Relaxed crystal structures

Sc2B3N5 (Imm2), relaxed in r2SCAN:
{"group": "Imm2", "cell": {"a": 4.106, "b": 13.081, "c": 4.49}, "sites": [["Sc", "4d", 0, 0.2403, 0], ["B", "2a", 0, 0, 0.0784], ["B", "4d", 0, 0.0948, 0.5863], ["N", "2a", 0, 0, 0.4075], ["N", "4d", 0, 0.0919, 0.9061], ["N", "4d", 0, 0.2027, 0.4693]]}

Sc2B3N5 (P21), relaxed in r2SCAN:
{"group": "P2_1", "cell": {"a": 3.289, "b": 4.386, "c": 13.802, "beta": 99.73}, "sites": [["Sc", "2a", 0.2774, 0, 0.0577], ["N", "2a", 0.2792, 0.4978, 0.053], ["Sc", "2a", 0.7888, 0.5042, 0.1787], ["N", "2a", 0.9262, -0.0137, 0.1801], ["B", "2a", 0.2078, 0.0756, 0.2704], ["N", "2a", 0.3365, 0.398, 0.2742], ["B", "2a", 0.3747, 0.5676, 0.3646], ["N", "2a", 0.3376, 0.8983, 0.3613], ["B", "2a", 0.45, 0.0667, 0.4529], ["N", "2a", 0.449, 0.3994, 0.456]]}

Sc2B3N5 (P21), relaxed in r2SCAN:
{"group": "P2_1", "cell": {"a": 3.264, "b": 4.373, "c": 54.286, "beta": 92.05}, "sites": [["Sc", "2a", 0.2585, -0.0016, 0.0146], ["N", "2a", 0.2586, 0.4984, 0.0146], ["Sc", "2a", 0.7756, 0.4984, 0.0442], ["N", "2a", 0.7763, -0.0016, 0.0442], ["Sc", "2a", 0.2923, -0.0015, 0.0734], ["N", "2a", 0.2935, 0.4984, 0.0733], ["Sc", "2a", 0.8088, 0.4985, 0.103], ["N", "2a", 0.8117, -0.0016, 0.1031], ["Sc", "2a", 0.3237, -0.0015, 0.1321], ["N", "2a", 0.3281, 0.4984, 0.1319], ["Sc", "2a", 0.8372, 0.4987, 0.1619], ["N", "2a", 0.8502, -0.0016, 0.1623], ["Sc", "2a", 0.3412, 0, 0.1909], ["N", "2a", 0.3564, 0.4981, 0.1901], ["Sc", "2a", 0.7955, 0.5047, 0.2212], ["N", "2a", 0.9352, 0.9864, 0.2218], ["B", "2a", 0.1676, 0.0774, 0.2446], ["N", "2a", 0.2892, 0.4006, 0.2453], ["B", "2a", 0.2966, 0.5702, 0.268], ["N", "2a", 0.2573, 0.9013, 0.2674], ["B", "2a", 0.3557, 0.0692, 0.2901], ["N", "2a", 0.3538, 0.4021, 0.2907], ["B", "2a", 0.4552, 0.5695, 0.3129], ["N", "2a", 0.4562, 0.9023, 0.3126], ["B", "2a", 0.5685, 0.0695, 0.3349], ["N", "2a", 0.5663, 0.4022, 0.3351], ["B", "2a", 0.6874, 0.5695, 0.3571], ["N", "2a", 0.687, 0.9023, 0.357], ["B", "2a", 0.8103, 0.0695, 0.3791], ["N", "2a", 0.8104, 0.4023, 0.3791], ["B", "2a", 0.9351, 0.5695, 0.4011], ["N", "2a", 0.9348, 0.9023, 0.4011], ["B", "2a", 0.0602, 0.0695, 0.4231], ["N", "2a", 0.0603, 0.4023, 0.4231], ["B", "2a", 0.1858, 0.5695, 0.4451], ["N", "2a", 0.1857, 0.9023, 0.445], ["B", "2a", 0.3114, 0.0695, 0.467], ["N", "2a", 0.3115, 0.4023, 0.467], ["B", "2a", 0.4372, 0.5695, 0.489], ["N", "2a", 0.4371, 0.9023, 0.489]]}

Sc2B3N5 (P21), relaxed in r2SCAN:
{"group": "P2_1", "cell": {"a": 4.52, "b": 4.377, "c": 42.766, "beta": 91.19}, "sites": [["Sc", "2a", 1.0052, 0.0047, 0.0262], ["Sc", "2a", 0.5052, 0.5047, 0.0267], ["N", "2a", 1.0051, 0.5045, 0.0261], ["N", "2a", 0.5051, 0.0048, 0.0269], ["Sc", "2a", 1.0153, 0.5048, 0.0796], ["Sc", "2a", 0.5155, 0.0046, 0.0793], ["N", "2a", 1.0158, 0.0046, 0.0804], ["N", "2a", 0.5156, 0.505, 0.0785], ["Sc", "2a", 1.0265, 0.0062, 0.1314], ["Sc", "2a", 0.5252, 0.5045, 0.1333], ["N", "2a", 1.0258, 0.5037, 0.1317], ["N", "2a", 0.5258, 0.0046, 0.1337], ["Sc", "2a", 1.0289, 0.5085, 0.1862], ["Sc", "2a", 0.5396, 0, 0.1864], ["N", "2a", 1.0374, -0.0021, 0.1921], ["N", "2a", 0.5393, 0.5081, 0.182], ["B", "2a", 0.1093, 0.0946, 0.2262], ["N", "2a", 0.0588, 0.4055, 0.2326], ["B", "2a", 0.2606, 0.5729, 0.2516], ["N", "2a", 0.291, 0.9081, 0.2481], ["B", "2a", 0.4491, 0.0773, 0.2731], ["N", "2a", 0.4441, 0.4087, 0.2741], ["B", "2a", 0.6185, 0.5758, 0.2969], ["N", "2a", 0.6175, 0.9087, 0.2966], ["B", "2a", 0.7843, 0.0764, 0.3203], ["N", "2a", 0.7864, 0.4087, 0.3203], ["B", "2a", 0.9505, 0.5762, 0.344], ["N", "2a", 0.9499, 0.9088, 0.344], ["B", "2a", 1.1133, 0.0762, 0.3679], ["N", "2a", 1.1138, 0.4088, 0.3679], ["B", "2a", 0.2758, 0.5762, 0.3918], ["N", "2a", 0.2757, 0.9088, 0.3918], ["B", "2a", 0.4372, 0.0762, 0.4158], ["N", "2a", 0.4373, 0.4088, 0.4158], ["B", "2a", 0.5983, 0.5762, 0.4399], ["N", "2a", 0.5983, 0.9088, 0.4398], ["B", "2a", 0.759, 0.0762, 0.4639], ["N", "2a", 0.7591, 0.4088, 0.4639], ["B", "2a", 0.9197, 0.5762, 0.488], ["N", "2a", 0.9197, 0.9088, 0.488]]}

Sc2B3N5 (P21), relaxed in r2SCAN:
{"group": "P2_1", "cell": {"a": 4.354, "b": 4.917, "c": 39.587, "beta": 92.33}, "sites": [["Sc", "2a", 0.0104, 0.2575, 0.028], ["Sc", "2a", 0.5104, 0.7575, 0.028], ["N", "2a", 0.0104, 0.7927, 0.028], ["N", "2a", 0.5104, 0.2928, 0.028], ["Sc", "2a", 0.0311, 0.7559, 0.0842], ["Sc", "2a", 0.5311, 0.2558, 0.0841], ["N", "2a", 0.0311, 0.2981, 0.0841], ["N", "2a", 0.5311, 0.7983, 0.0841], ["Sc", "2a", 0.052, 0.2891, 0.1405], ["Sc", "2a", 0.552, 0.7889, 0.1406], ["N", "2a", 0.052, 0.7582, 0.1407], ["N", "2a", 0.552, 0.2585, 0.1407], ["Sc", "2a", 0.072, 0.75, 0.1953], ["Sc", "2a", 0.572, 0.2511, 0.1951], ["N", "2a", 0.0724, 0.3126, 0.1954], ["N", "2a", 0.5724, 0.8124, 0.1954], ["B", "2a", 0.7496, 0.1768, 0.2828], ["B", "2a", 0.7477, 0.6777, 0.2812], ["B", "2a", 0.2494, -0.0722, 0.2827], ["B", "2a", 0.2479, 0.4266, 0.2812], ["N", "2a", 0.0812, 0.1772, 0.2836], ["N", "2a", 0.0799, 0.6778, 0.2804], ["N", "2a", 0.5811, -0.0728, 0.2834], ["N", "2a", 0.5801, 0.4266, 0.2808], ["N", "2a", 0.7897, 0.1773, 0.3694], ["N", "2a", 0.7897, 0.6772, 0.3694], ["N", "2a", 0.2897, -0.0728, 0.3694], ["N", "2a", 0.2897, 0.4273, 0.3694], ["B", "2a", 0.1215, 0.1773, 0.3694], ["B", "2a", 0.1215, 0.6773, 0.3694], ["B", "2a", 0.6215, -0.0727, 0.3694], ["B", "2a", 0.6215, 0.4273, 0.3694], ["B", "2a", 0.8139, 0.1772, 0.4565], ["B", "2a", 0.8139, 0.6772, 0.4565], ["B", "2a", 0.3139, -0.0728, 0.4565], ["B", "2a", 0.3139, 0.4272, 0.4565], ["N", "2a", 0.1457, 0.1772, 0.4565], ["N", "2a", 0.1457, 0.6772, 0.4565], ["N", "2a", 0.6457, -0.0728, 0.4565], ["N", "2a", 0.6457, 0.4272, 0.4565]]}

Sc2B3N5 (C2), relaxed in r2SCAN:
{"group": "C2", "cell": {"a": 13.32, "b": 4.443, "c": 3.265, "beta": 95.92}, "sites": [["Sc", "4c", 0.1938, 0.504, 0.6762], ["N", "4c", 0.1856, 0.9831, 0.7902], ["B", "4c", 0.0926, 0.0766, 0.9643], ["N", "4c", 0.0919, 0.3979, 0.0913], ["B", "2a", 0, 0.5687, 0], ["N", "2a", 0, 0.8985, 0]]}

Sc2B3N5 (P21), no spin, relaxed in r2SCAN:
{"group": "P2_1", "cell": {"a": 4.494, "b": 4.381, "c": 21.621, "beta": 91.42}, "sites": [["Sc", "2a", 0.0069, 0.0062, 0.0503], ["Sc", "2a", 0.5059, 0.5049, 0.0547], ["N", "2a", 0.0056, 0.5043, 0.0494], ["N", "2a", 0.5064, 0.0051, 0.0572], ["Sc", "2a", 0.0124, 0.5086, 0.1605], ["Sc", "2a", 0.5215, 0.0015, 0.1592], ["N", "2a", 0.0207, 0.9974, 0.1723], ["N", "2a", 0.5205, 0.5076, 0.1508], ["B", "2a", 0.0903, 0.0942, 0.2399], ["N", "2a", 0.04, 0.4058, 0.2519], ["B", "2a", 0.2367, 0.5735, 0.2911], ["N", "2a", 0.2651, 0.9082, 0.2846], ["B", "2a", 0.421, 0.0774, 0.3345], ["N", "2a", 0.4167, 0.4089, 0.3364], ["B", "2a", 0.5883, 0.5761, 0.3822], ["N", "2a", 0.587, 0.909, 0.3816], ["B", "2a", 0.7526, 0.0766, 0.4289], ["N", "2a", 0.7547, 0.409, 0.4291], ["B", "2a", 0.9186, 0.5765, 0.4764], ["N", "2a", 0.9174, 0.909, 0.4762]]}

Sc2B3N5 (P21/c), relaxed in r2SCAN:
{"group": "P2_1/c", "cell": {"a": 27.646, "b": 4.386, "c": 6.493, "beta": 95.93}, "sites": [["Sc", "4e", 0.0287, 0.2499, 0.1368], ["Sc", "4e", 0.0874, 0.7497, 0.4106], ["Sc", "4e", 0.1447, 0.2462, 0.6806], ["Sc", "4e", 0.2045, 0.7354, 0.9228], ["B", "4e", 0.25, 0.1748, 0.114], ["B", "4e", 0.2969, 0.6872, 0.1771], ["B", "4e", 0.3409, 0.19, 0.186], ["B", "4e", 0.387, 0.6914, 0.2039], ["B", "4e", 0.4319, 0.1924, 0.2232], ["B", "4e", 0.4775, 0.693, 0.2409], ["N", "4e", 0.0282, 0.7495, 0.637], ["N", "4e", 0.0881, 0.2494, 0.4158], ["N", "4e", 0.1432, 0.7477, 0.1847], ["N", "4e", 0.2045, 0.2532, 0.9857], ["N", "4e", 0.2525, 0.645, 0.6815], ["N", "4e", 0.2951, 0.1433, 0.6599], ["N", "4e", 0.3419, 0.6422, 0.6857], ["N", "4e", 0.3864, 0.1407, 0.706], ["N", "4e", 0.4322, 0.6395, 0.7224], ["N", "4e", 0.4772, 0.139, 0.7408]]}
